Relaxed structures from a DFT study of one Kr atom in hydrogenated amorphous silicon carbonitride (SiCN:H) with 39% H (modelled as Si36N22C28H54)

They can include metastable forms, forms that only their symmetry keeps from distorting, and reference structures, such as a clean host or a free molecule. Many lattices were held, and may come from another functional. Learned potentials proposed many of the starting structures, and made any amorphous part.

A cell of the film with one added Kr (28 C, 54 H, 1 Kr, 22 N and 36 Si atoms), relaxed in r2SCAN+rVV10:
141
Lattice="11.5693 0.2679 -0.4327 0.2692 11.4984 0.0281 -0.4302 0.0328 11.6362" pbc="T T T"
C 7.863 11.098 0.101
Si 8.807 1.014 0.303
H 8.275 3.426 0.288
C 5.355 6.915 0.311
N 4.951 3.019 0.382
H 0.446 5.397 0.535
H 0.39 3.494 0.558
H 11.406 8.491 0.71
H 3.552 9.773 0.695
C 0.175 2.449 0.769
Si 3.404 3.708 0.937
C 8.006 2.618 0.986
H 11.01 2.739 1.139
Si 3.66 6.818 1.072
H 6.134 6.832 1.076
C 0.72 8.873 1.117
H 4.774 10.85 1.064
C 5.041 0.284 1.227
Si 1.756 1.539 1.18
Si 0.34 10.702 1.185
C 10.159 0.322 1.544
Si 6.266 3.108 1.547
Si 6.968 11.05 1.803
N 1.776 11.449 1.834
H 10.699 1.218 1.881
H 8.566 2.858 1.909
H 6.425 4.54 1.925
C 3.348 5.224 1.956
C 2.894 2.433 2.262
H 4.05 8.942 2.301
H 11.552 6.884 2.405
C 3.454 8.04 2.487
Si 4.3 1.271 2.595
H 4.266 5.075 2.553
Si 1.641 8.457 2.701
N 6.263 9.8 2.838
N 7.778 0.383 2.954
N 5.708 2.236 2.966
H 6.855 9.011 3.104
Si 9.674 11.281 3.217
H 9.624 9.793 3.285
Si 2.103 5.488 3.422
C 0.897 6.901 3.369
Si 2.104 11.339 3.513
H 5.616 6.76 3.658
N 1.446 9.784 3.812
Si 2.075 2.663 3.899
N 1.126 4.114 3.898
C 3.907 11.592 3.929
Si 6.862 1.445 3.985
Si 4.283 7.325 4.035
N 1.027 1.268 4.13
Si 5.329 10.385 4.237
H 7.304 3.621 4.262
H 0.618 7.031 4.425
N 7.713 2.769 4.645
N 3.323 5.919 4.645
H 10.752 5.721 4.674
H 1.154 9.502 4.735
N 10.528 11.728 4.784
Si 11.363 1.584 4.893
N 10.486 3.086 4.907
H 5.435 4.416 4.967
C 5.899 0.383 5.157
Si -0.033 4.216 5.235
C 4.734 8.805 5.166
H 9.535 8.643 5.255
C 3.216 2.777 5.434
Si 4.152 1.068 5.46
Si 4.052 4.537 5.495
H 8.555 5.586 5.509
Si 8.943 3.134 5.78
H 3.856 9.103 5.759
H 5.499 8.466 5.882
H 8.335 9.761 5.925
H 6.502 0.221 6.058
C 9.327 9.323 6.088
H 1.524 10.14 6.226
Si 10.65 10.633 6.226
C 8.638 4.884 6.346
H 0.788 8.519 6.316
N 0.927 4.209 6.679
N 0.727 1.447 6.794
H 1.482 5.057 6.809
C 0.787 9.525 6.761
Si 1.896 2.778 6.867
H 7.688 4.91 6.896
N 3.806 0.292 6.951
H 9.424 5.25 7.017
H 9.289 8.724 7.005
H 4.505 10.866 7.012
N 8.514 2.1 7.166
N 4.063 4.943 7.174
H 7.54 2.414 7.285
H 4.175 5.917 7.437
C 10.624 11.508 7.913
H 5.493 2.906 7.975
H 7.178 11.007 7.955
Si 0.324 0.844 8.349
H 2.882 8.652 8.308
Si 8.801 0.93 8.415
Si 4.31 3.733 8.384
Si 1.662 9.51 8.409
Si 3.288 0.785 8.499
C 2.806 2.62 8.481
H 11.27 5.032 8.73
H 0.82 6.057 8.689
N 7.747 11.336 8.731
C 2.045 11.27 8.893
H 10.927 6.734 9.146
H 9.272 8.627 9.171
H 5.569 1.118 9.324
Si 10.902 10.361 9.438
N 0.178 2.173 9.526
C 0.146 5.713 9.48
H 4.639 4.408 9.655
N 0.614 8.893 9.677
C 4.662 0.707 9.774
H 6.654 9.277 9.853
C 9.4 9.372 9.972
H 5.159 11.146 10
Si 1.776 2.699 10.052
H 8.503 2.663 10.085
Kr 8.009 5.75 10.11
Si 7.769 10.236 10.112
C 8.986 1.678 10.174
Si 10.788 1.841 10.44
H 3.571 9.465 10.642
Si 1.901 11.271 10.723
H 9.662 8.801 10.869
N 1.994 4.077 11.115
Si 1.046 5.537 11.087
C 0.038 11.296 11.089
H 5.062 6.131 11.229
Si 1.361 8.524 11.238
C 2.304 1.383 11.257
C 2.75 9.732 11.318
H 6.607 11.684 11.264
Si 4.141 1.402 11.435
N 1.995 6.935 11.445
H 5.071 7.895 11.417

A cell of the film with one added Kr (28 C, 54 H, 1 Kr, 22 N and 36 Si atoms), relaxed in r2SCAN+rVV10:
141
Lattice="11.5693 0.2679 -0.4327 0.2692 11.4984 0.0281 -0.4302 0.0328 11.6362" pbc="T T T"
C 7.865 11.097 0.09
H 8.248 3.417 0.239
Si 8.809 1.012 0.29
C 5.365 6.927 0.316
N 4.954 3.014 0.372
H 0.387 3.489 0.548
H 0.529 5.378 0.656
H 11.412 8.484 0.705
H 3.554 9.767 0.682
C 0.176 2.443 0.757
Si 3.409 3.704 0.927
Kr 9.057 6.427 0.935
C 8.004 2.622 0.961
H 11.011 2.732 1.128
Si 3.664 6.818 1.057
H 6.119 6.864 1.107
C 0.726 8.867 1.107
H 4.776 10.847 1.057
C 5.044 0.282 1.218
Si 1.759 1.536 1.169
Si 0.344 10.697 1.174
C 10.161 0.319 1.531
Si 6.268 3.106 1.537
Si 6.971 11.05 1.793
N 1.778 11.447 1.823
H 10.703 1.214 1.869
H 8.581 2.889 1.865
H 6.423 4.538 1.916
C 3.355 5.223 1.943
C 2.897 2.432 2.252
H 4.06 8.939 2.287
H 11.559 6.891 2.422
H 4.274 5.077 2.539
C 3.462 8.04 2.475
Si 4.304 1.27 2.586
Si 1.65 8.457 2.691
N 6.271 9.8 2.83
N 7.782 0.386 2.942
N 5.711 2.236 2.958
H 6.864 9.012 3.096
Si 9.677 11.282 3.205
H 9.625 9.793 3.274
Si 2.112 5.489 3.413
C 0.911 6.905 3.372
Si 2.108 11.339 3.503
H 5.628 6.761 3.645
N 1.451 9.785 3.801
Si 2.078 2.664 3.89
N 1.133 4.116 3.894
C 3.912 11.591 3.92
Si 6.867 1.447 3.976
Si 4.293 7.324 4.022
N 1.03 1.268 4.119
H 7.316 3.623 4.248
Si 5.334 10.384 4.227
H 0.649 7.038 4.432
N 7.719 2.771 4.636
N 3.335 5.917 4.633
H 10.755 5.724 4.662
H 1.16 9.501 4.724
N 10.532 11.729 4.772
Si 11.367 1.586 4.882
N 10.491 3.09 4.898
H 5.443 4.41 4.963
C 5.904 0.384 5.148
Si -0.027 4.22 5.23
H 9.542 8.639 5.24
C 4.741 8.804 5.155
C 3.219 2.777 5.426
Si 4.155 1.067 5.45
Si 4.059 4.535 5.487
H 8.56 5.592 5.525
H 3.862 9.099 5.748
Si 8.949 3.134 5.773
H 5.506 8.465 5.871
H 8.342 9.757 5.909
H 6.506 0.223 6.05
C 9.334 9.32 6.072
H 1.531 10.141 6.214
Si 10.655 10.632 6.212
H 0.794 8.52 6.3
C 8.651 4.882 6.354
N 0.93 4.215 6.678
C 0.792 9.525 6.747
N 0.73 1.448 6.784
H 1.49 5.061 6.804
N 3.808 0.289 6.94
Si 1.897 2.78 6.86
H 7.71 4.908 6.918
H 9.449 5.237 7.016
H 9.297 8.723 6.99
H 4.505 10.862 7
N 8.523 2.103 7.161
N 4.064 4.94 7.166
H 7.561 2.446 7.307
H 4.173 5.914 7.431
H 7.173 11.009 7.946
C 10.628 11.504 7.9
H 5.491 2.9 7.958
Si 0.327 0.841 8.337
H 2.886 8.648 8.295
Si 8.805 0.924 8.402
Si 4.313 3.728 8.373
Si 1.665 9.505 8.396
Si 3.29 0.781 8.489
C 2.809 2.617 8.472
H 0.59 6.011 8.744
N 7.75 11.332 8.718
H 11.111 4.988 8.918
C 2.047 11.266 8.882
H 9.278 8.608 9.185
H 5.572 1.114 9.314
H 10.786 6.693 9.335
Si 10.905 10.356 9.424
N 0.182 2.168 9.517
H 4.646 4.398 9.645
C 0.003 5.68 9.606
N 0.615 8.885 9.662
C 4.665 0.703 9.764
H 6.657 9.274 9.843
Si 1.778 2.695 10.042
C 9.404 9.371 9.968
H 5.161 11.142 9.99
H 8.51 2.657 10.069
Si 7.771 10.233 10.101
C 8.991 1.67 10.161
Si 10.791 1.833 10.428
H 3.574 9.461 10.628
Si 1.904 11.266 10.712
H 9.67 8.825 10.878
N 1.997 4.072 11.107
Si 1.04 5.525 11.132
C 0.042 11.289 11.077
C 2.307 1.378 11.246
H 5.111 6.142 11.244
Si 1.363 8.518 11.223
C 2.752 9.727 11.304
H 6.609 11.681 11.253
Si 4.143 1.397 11.425
N 2 6.93 11.428
H 5.082 7.908 11.425

A cell of the film with one added Kr (28 C, 54 H, 1 Kr, 22 N and 36 Si atoms), relaxed in r2SCAN+rVV10:
141
Lattice="11.5693 0.2679 -0.4327 0.2692 11.4984 0.0281 -0.4302 0.0328 11.6362" pbc="T T T"
C 7.854 11.105 0.095
Si 8.798 1.02 0.297
H 8.262 3.431 0.275
C 5.349 6.921 0.312
N 4.942 3.024 0.376
H 0.384 3.5 0.549
H 0.407 5.408 0.465
H 11.397 8.497 0.704
H 3.543 9.779 0.691
C 0.168 2.456 0.762
Si 3.394 3.713 0.93
C 7.997 2.625 0.977
H 11.002 2.748 1.132
Si 3.652 6.823 1.069
H 6.125 6.817 1.078
C 0.711 8.879 1.113
H 4.765 10.856 1.057
C 5.033 0.29 1.221
Si 1.747 1.544 1.174
Si 0.331 10.708 1.18
C 10.15 0.328 1.538
Si 6.258 3.114 1.54
Si 6.959 11.056 1.797
N 1.767 11.454 1.828
H 10.689 1.224 1.876
H 8.56 2.87 1.897
H 6.416 4.545 1.92
C 3.34 5.228 1.951
C 2.885 2.438 2.256
H 4.041 8.947 2.297
H 11.545 6.887 2.388
H 4.256 5.077 2.55
C 3.444 8.046 2.483
Si 4.292 1.276 2.589
Si 1.631 8.462 2.696
N 6.254 9.806 2.832
N 7.769 0.388 2.947
N 5.699 2.241 2.96
H 6.845 9.015 3.096
Si 9.665 11.286 3.211
H 9.615 9.797 3.278
Si 2.093 5.493 3.416
C 0.885 6.904 3.36
Si 2.096 11.344 3.508
H 5.606 6.764 3.654
N 1.437 9.789 3.808
C 3.63 0.099 3.895
Si 2.066 2.668 3.893
N 1.116 4.118 3.89
Si 6.853 1.45 3.979
Si 4.273 7.33 4.031
N 1.018 1.272 4.124
Si 5.32 10.389 4.23
H 7.293 3.626 4.258
H 0.599 7.031 4.413
N 7.703 2.773 4.64
N 3.312 5.925 4.639
H 10.741 5.723 4.667
H 1.135 9.509 4.728
N 10.52 11.73 4.778
Si 11.354 1.587 4.887
N 10.476 3.089 4.899
H 5.425 4.426 4.963
C 5.89 0.387 5.151
Si -0.043 4.218 5.227
C 4.723 8.811 5.161
H 9.516 8.648 5.253
C 3.207 2.782 5.429
Si 4.143 1.073 5.454
Si 4.041 4.543 5.49
H 8.535 5.586 5.494
Si 8.934 3.138 5.773
H 3.845 9.11 5.751
H 5.488 8.473 5.879
H 8.322 9.774 5.92
H 6.494 0.225 6.051
C 9.312 9.331 6.085
H 1.514 10.136 6.22
Si 10.639 10.637 6.221
C 8.624 4.89 6.335
H 0.775 8.517 6.316
N 0.915 4.208 6.67
N 0.718 1.448 6.787
H 1.459 5.06 6.816
C 0.775 9.524 6.757
N 3.797 0.296 6.945
Si 1.886 2.78 6.86
H 7.675 4.913 6.885
H 9.407 5.267 7.002
H 9.27 8.735 7.003
H 4.498 10.87 7.006
N 8.506 2.101 7.156
N 4.049 4.948 7.17
H 7.527 2.403 7.266
H 4.183 5.919 7.433
H 7.168 11.014 7.949
C 10.616 11.511 7.909
H 5.48 2.905 7.962
Si 0.315 0.847 8.343
H 2.87 8.652 8.305
Si 8.793 0.935 8.409
Si 4.301 3.735 8.375
Si 1.651 9.512 8.405
Si 3.279 0.788 8.493
C 2.797 2.623 8.474
H 0.911 6.123 8.669
N 7.738 11.343 8.724
C 2.036 11.273 8.888
H -0.196 4.787 9.051
H 10.966 6.734 9.062
H 9.264 8.63 9.172
H 5.561 1.123 9.317
C 0.208 5.736 9.415
Si 10.892 10.367 9.435
N 0.171 2.177 9.52
H 4.634 4.407 9.648
N 0.604 8.898 9.675
C 4.654 0.712 9.767
H 6.644 9.285 9.845
Si 1.768 2.702 10.045
C 9.39 9.379 9.97
H 5.151 11.152 9.994
H 8.495 2.666 10.077
Kr 8.011 5.763 10.062
Si 7.759 10.244 10.105
C 8.978 1.681 10.168
Si 10.779 1.846 10.434
H 3.563 9.469 10.638
Si 1.893 11.275 10.718
H 9.65 8.812 10.87
N 1.987 4.082 11.107
Si 1.046 5.546 11.054
C 0.03 11.302 11.084
H 6.33 0.193 11.23
H 5.052 6.15 11.215
Si 1.353 8.53 11.236
C 2.296 1.388 11.251
C 2.742 9.738 11.314
Si 4.132 1.407 11.429
N 1.988 6.941 11.444
H 5.075 7.909 11.437

A cell of the film with one added Kr (28 C, 54 H, 1 Kr, 22 N and 36 Si atoms), relaxed in r2SCAN+rVV10:
141
Lattice="11.5693 0.2679 -0.4327 0.2692 11.4984 0.0281 -0.4302 0.0328 11.6362" pbc="T T T"
C 7.858 11.106 0.071
H 8.266 3.433 0.249
Si 8.802 1.022 0.271
N 4.944 3.026 0.349
C 5.35 6.92 0.28
H 0.39 3.499 0.53
H 0.432 5.407 0.491
C 0.171 2.455 0.738
H 11.4 8.498 0.677
H 3.546 9.781 0.664
Si 3.396 3.715 0.904
C 8 2.628 0.95
Si 3.655 6.825 1.039
H 6.129 6.855 1.048
H 4.769 10.858 1.033
Si 1.75 1.544 1.149
H 11.004 2.747 1.107
C 0.714 8.879 1.085
C 5.036 0.293 1.195
Si 0.334 10.709 1.153
C 10.153 0.329 1.512
Si 6.26 3.118 1.514
H 10.694 1.225 1.85
Si 6.962 11.06 1.772
N 1.771 11.455 1.802
H 8.562 2.872 1.871
H 6.418 4.55 1.89
C 3.342 5.231 1.923
C 2.888 2.44 2.23
H 4.044 8.949 2.268
H 11.545 6.891 2.372
H 4.259 5.08 2.522
C 3.448 8.047 2.454
Si 4.295 1.28 2.564
Si 1.635 8.464 2.668
N 6.259 9.809 2.807
N 7.772 0.394 2.922
N 5.703 2.246 2.935
H 6.85 9.02 3.071
Si 9.668 11.289 3.185
C 0.89 6.908 3.336
H 9.615 9.801 3.252
Si 2.096 5.495 3.389
Si 2.1 11.345 3.482
H 5.61 6.766 3.625
N 1.442 9.79 3.781
C 3.634 0.101 3.869
Si 2.069 2.67 3.867
N 1.12 4.12 3.865
Si 6.856 1.456 3.954
Si 4.277 7.332 4.002
N 1.022 1.274 4.098
H 7.296 3.633 4.236
Si 5.324 10.393 4.205
H 0.611 7.037 4.392
N 7.704 2.78 4.618
H 10.744 5.726 4.639
N 3.316 5.927 4.612
H 1.153 9.507 4.705
N 10.523 11.734 4.752
Si 11.357 1.589 4.861
N 10.479 3.091 4.872
H 5.427 4.425 4.939
C 5.894 0.392 5.125
C 4.729 8.813 5.133
Si -0.04 4.221 5.201
H 9.523 8.657 5.216
Si 4.145 1.075 5.428
C 3.209 2.784 5.403
Si 4.043 4.545 5.464
H 8.578 5.6 5.513
H 3.852 9.11 5.727
Si 8.94 3.138 5.751
H 5.494 8.473 5.849
H 8.329 9.768 5.906
H 6.497 0.23 6.026
C 9.323 9.329 6.056
H 1.519 10.148 6.195
Si 10.645 10.64 6.194
C 8.652 4.884 6.338
H 0.783 8.526 6.283
N 0.918 4.214 6.645
C 0.782 9.532 6.729
N 0.72 1.452 6.762
Si 1.888 2.784 6.835
H 1.471 5.063 6.778
N 3.798 0.299 6.918
H 7.707 4.915 6.893
H 9.448 5.223 7.012
H 9.294 8.725 6.969
H 4.494 10.871 6.979
N 8.508 2.1 7.133
N 4.048 4.952 7.143
H 7.535 2.416 7.253
H 4.159 5.927 7.406
H 5.484 2.92 7.948
H 7.163 11.021 7.929
C 10.619 11.512 7.882
Si 0.317 0.85 8.318
H 2.877 8.658 8.277
Si 8.796 0.934 8.384
C 2.798 2.627 8.449
Si 4.298 3.744 8.353
Si 1.656 9.516 8.377
Si 3.282 0.792 8.467
H 11.286 5.042 8.679
H 0.835 6.074 8.656
N 7.742 11.341 8.7
C 2.039 11.277 8.862
H 10.93 6.74 9.097
H 9.266 8.633 9.141
H 5.564 1.126 9.292
C 0.153 5.724 9.438
Si 10.896 10.367 9.407
N 0.171 2.181 9.493
H 4.619 4.421 9.625
N 0.608 8.9 9.646
C 4.656 0.714 9.742
H 6.647 9.284 9.824
C 9.394 9.378 9.942
Si 1.768 2.705 10.02
H 5.153 11.154 9.968
C 8.981 1.683 10.142
H 8.497 2.667 10.052
Kr 8.021 5.762 10.082
Si 7.763 10.242 10.082
Si 10.782 1.848 10.408
H 3.565 9.473 10.611
Si 1.895 11.277 10.692
H 9.656 8.807 10.839
N 1.987 4.084 11.083
Si 1.041 5.545 11.05
C 0.032 11.303 11.057
H 6.333 0.192 11.204
C 2.297 1.39 11.225
H 5.064 6.124 11.213
Si 1.356 8.531 11.207
C 2.745 9.739 11.286
Si 4.135 1.409 11.403
N 1.99 6.941 11.414
H 5.062 7.891 11.369

A cell of the film with one added Kr (28 C, 54 H, 1 Kr, 22 N and 36 Si atoms), relaxed in r2SCAN+rVV10:
141
Lattice="11.5693 0.2679 -0.4327 0.2692 11.4984 0.0281 -0.4302 0.0328 11.6362" pbc="T T T"
C 7.854 11.107 0.124
Si 8.797 1.023 0.325
H 8.251 3.438 0.293
C 5.34 6.92 0.322
N 4.938 3.014 0.402
H 0.38 3.491 0.579
H 0.452 5.386 0.598
H 11.396 8.489 0.743
H 3.54 9.769 0.715
C 0.165 2.446 0.79
C 7.994 2.634 1.001
Si 3.393 3.705 0.957
Si 3.649 6.816 1.087
H 6.112 6.843 1.093
C 0.709 8.872 1.143
H 4.763 10.847 1.093
Si 1.745 1.537 1.203
H 10.999 2.739 1.159
Si 0.328 10.702 1.208
C 5.03 0.283 1.251
C 10.149 0.327 1.565
Si 6.252 3.11 1.568
Si 6.96 11.054 1.826
H 10.692 1.22 1.904
H 8.561 2.885 1.917
H 6.394 4.543 1.945
N 1.765 11.448 1.857
C 3.342 5.223 1.975
C 2.884 2.432 2.284
Kr 8.739 6.691 2.346
H 4.054 8.938 2.314
H 11.573 6.878 2.405
C 3.453 8.04 2.504
Si 4.291 1.272 2.619
H 4.263 5.075 2.567
Si 1.64 8.459 2.722
N 6.261 9.803 2.862
N 7.769 0.392 2.974
N 5.698 2.239 2.989
H 6.857 9.017 3.129
Si 9.664 11.287 3.238
H 9.613 9.8 3.308
Si 2.104 5.488 3.446
C 0.903 6.9 3.387
Si 2.097 11.339 3.536
H 5.617 6.76 3.672
N 1.443 9.783 3.836
Si 2.067 2.664 3.923
N 1.123 4.117 3.927
Si 6.853 1.451 4.008
C 3.9 11.592 3.952
Si 4.284 7.324 4.052
N 1.019 1.268 4.153
H 7.294 3.628 4.289
Si 5.324 10.386 4.259
H 0.601 7.027 4.437
N 7.707 2.775 4.667
H 10.754 5.728 4.709
N 3.327 5.918 4.665
H 1.169 9.494 4.763
N 10.517 11.733 4.806
Si 11.354 1.587 4.915
N 10.48 3.092 4.928
H 5.433 4.411 4.998
C 5.892 0.387 5.18
C 4.733 8.804 5.185
Si -0.035 4.22 5.265
H 9.524 8.647 5.266
Si 4.143 1.067 5.483
C 3.209 2.776 5.458
Si 4.048 4.535 5.52
H 8.551 5.595 5.548
Si 8.938 3.138 5.803
H 3.854 9.096 5.78
H 5.5 8.465 5.9
H 8.323 9.763 5.936
H 6.496 0.226 6.081
C 9.315 9.325 6.1
Si 10.637 10.635 6.245
H 0.774 8.521 6.333
H 1.511 10.144 6.25
C 8.642 4.887 6.38
N 0.921 4.208 6.711
N 0.717 1.447 6.816
H 1.474 5.056 6.848
C 0.773 9.525 6.782
Si 1.888 2.776 6.892
H 7.702 4.917 6.944
N 3.794 0.287 6.972
H 9.441 5.243 7.04
H 9.276 8.724 7.016
H 4.488 10.858 7.03
N 8.512 2.112 7.196
N 4.052 4.939 7.2
H 7.554 2.46 7.345
H 4.165 5.913 7.465
C 10.611 11.506 7.934
H 5.48 2.896 7.986
H 7.163 11.014 7.979
H 2.865 8.645 8.329
Si 0.312 0.842 8.37
Si 8.792 0.932 8.437
Si 4.302 3.725 8.404
Si 1.647 9.506 8.431
Si 3.277 0.778 8.521
C 2.798 2.614 8.505
H 0.718 6.089 8.741
H 11.237 5.01 8.788
N 7.736 11.34 8.753
C 2.032 11.265 8.915
H 10.834 6.688 9.245
H 9.255 8.62 9.206
H 5.557 1.112 9.347
N 0.168 2.171 9.548
C 0.082 5.703 9.543
Si 10.887 10.358 9.46
H 4.638 4.392 9.677
N 0.598 8.889 9.698
C 4.65 0.701 9.797
H 6.637 9.288 9.878
C 9.384 9.372 9.999
H 5.148 11.14 10.024
Si 1.765 2.695 10.074
H 8.5 2.668 10.103
Si 7.756 10.242 10.135
C 8.977 1.679 10.195
Si 10.778 1.838 10.461
H 3.555 9.461 10.66
Si 1.888 11.267 10.745
H 9.645 8.811 10.903
N 1.982 4.075 11.137
Si 1.027 5.531 11.126
C 0.026 11.293 11.11
H 5.06 6.14 11.238
H 6.328 0.192 11.259
C 2.292 1.379 11.279
Si 1.345 8.521 11.26
C 2.736 9.728 11.338
H 5.051 7.904 11.435
Si 4.128 1.397 11.457
N 1.977 6.931 11.467

A cell of the film with one added Kr (28 C, 54 H, 1 Kr, 22 N and 36 Si atoms), relaxed in r2SCAN+rVV10:
141
Lattice="11.2505 -0.0813 -0.3651 -0.0861 11.3931 0.3412 -0.3669 0.3356 11.7494" pbc="T T T"
Si 7.025 0.373 -0.087
H 9.177 2.804 0.048
C 9.437 3.871 0.059
Si 10.949 8.019 0.124
H 3.56 0.773 0.225
H 6.009 1.394 0.288
H 0.144 5.862 0.298
Si 3.993 6.304 0.336
Si 2.508 8.662 0.351
Si 5.412 8.979 0.37
H 9.24 9.579 0.439
N 9.451 8.62 0.69
Si 8.133 7.492 0.928
N 0.976 9.252 0.864
N 2.602 7.083 1.03
H 9.547 4.185 1.098
N -0.032 6.46 1.106
N 3.901 9.405 1.164
Kr 1.412 2.825 1.251
H 6.013 5.155 1.281
C 6.594 8.33 1.645
C 5.156 5.685 1.714
H 8.83 11.145 1.709
C 7.75 11.288 1.842
H 9.641 6.196 2.04
Si 1.335 6.681 2.141
H 7.738 0.759 2.172
H 4.57 4.94 2.272
N 8.71 6.55 2.281
Si 0.913 9.539 2.556
H 9.311 9.331 2.793
Si 7.089 9.782 2.763
H -0.07 10.617 2.783
Si 5.726 7.082 2.85
Si 3.93 9.302 2.939
H 10.984 4.588 3.002
N 0.528 7.948 3.115
H 2.048 1.07 3.272
N 2.124 5.674 3.268
H 4.165 2.958 3.374
N 2.391 9.912 3.39
H 5.269 11.347 3.378
H 9.681 1.029 3.547
H 9.376 4.174 3.579
N 4.204 7.659 3.593
C 8.624 9.205 3.65
C 5.423 10.273 3.564
H 1.773 4.799 3.654
C 10.439 4.178 3.855
Si 8.576 7.339 3.853
H 10.745 3.137 3.981
N 6.895 6.969 4.156
C 1.872 0.885 4.334
H 5.303 2.029 4.381
C 4.441 2.71 4.408
Si 3.057 6.602 4.433
C 9.349 0.625 4.509
H 8.291 0.889 4.643
H 0.867 1.261 4.553
H 6.067 4.885 4.578
H 5.453 10.145 4.656
Si 0.312 7.975 4.828
Si 9.521 10.164 4.945
Si 1.797 10.481 4.935
H 6.512 6.93 5.095
C 10.015 6.962 5.116
H 9.909 1.137 5.303
Si 2.993 1.966 5.294
Si 4.976 4.255 5.333
C 0.083 9.807 5.325
Si 10.518 5.18 5.428
N 1.903 7.483 5.398
N 1.914 3.277 5.529
N 3.65 5.403 5.56
H 0.991 2.933 5.784
H 8.28 4.516 6.125
Si 2.318 4.628 6.481
C 9.278 4.461 6.585
H 7.904 9.263 6.562
C 8.986 9.478 6.611
C 2.43 9.992 6.618
N 0.755 5.267 6.712
H 5.024 10.71 6.723
H 6.412 2.948 6.768
H 9.502 3.399 6.773
Si 9.889 7.829 6.843
N 3.547 1.359 6.86
C 5.587 3.646 7
Si 2.114 8.096 6.993
H 6.78 6.031 7.059
Si 0.624 9.997 7.146
Si 3.726 11.004 7.404
H 0.679 5.96 7.462
H 8.916 0.569 7.567
H 4.257 7.475 7.636
Si 4.222 2.686 7.846
C 0.423 8.232 7.807
H 6.386 8.378 7.95
C 3.028 4.146 8.134
Si 6.352 4.998 8.059
Si 9.306 10.558 8.096
N 9.021 7.022 8.154
C 3.316 7.435 8.206
Si 9.245 5.278 8.253
H 6.404 11.172 8.446
H 2.145 3.801 8.701
C -0.073 10.683 8.742
N 6.043 8.586 8.888
H 6.045 1.769 9.025
H 10.533 4.988 8.962
H 7.982 3.426 9.103
C 7.811 4.513 9.12
Si 3.599 5.7 9.063
N 3.812 10.457 9.05
N 5.334 5.826 9.19
H 0.251 11.639 9.166
C 4.988 1.859 9.307
Si 0.446 8.969 9.524
C 8.427 9.787 9.546
Si 6.616 10.136 9.487
Si 3.5 8.758 9.558
Si 8.857 7.931 9.672
Si 5.925 7.258 10.014
H 4.958 2.558 10.154
N 10.526 8.138 10.185
Si 4.244 11.619 10.279
N 1.969 8.948 10.37
H 8.943 10.27 10.382
H 2.491 1.705 10.462
H 7.644 1.37 10.755
C 2.987 5.413 10.818
Si 7.703 5.084 10.895
H 1.889 5.407 10.861
C 7.626 6.997 10.892
C 2.879 0.81 10.97
H 3.311 4.38 11.018
C 4.515 7.95 10.992
C 5.724 10.72 11.072
H 10.033 4.304 11.302
H 1.96 11.506 11.412
H 6.444 4.585 11.51
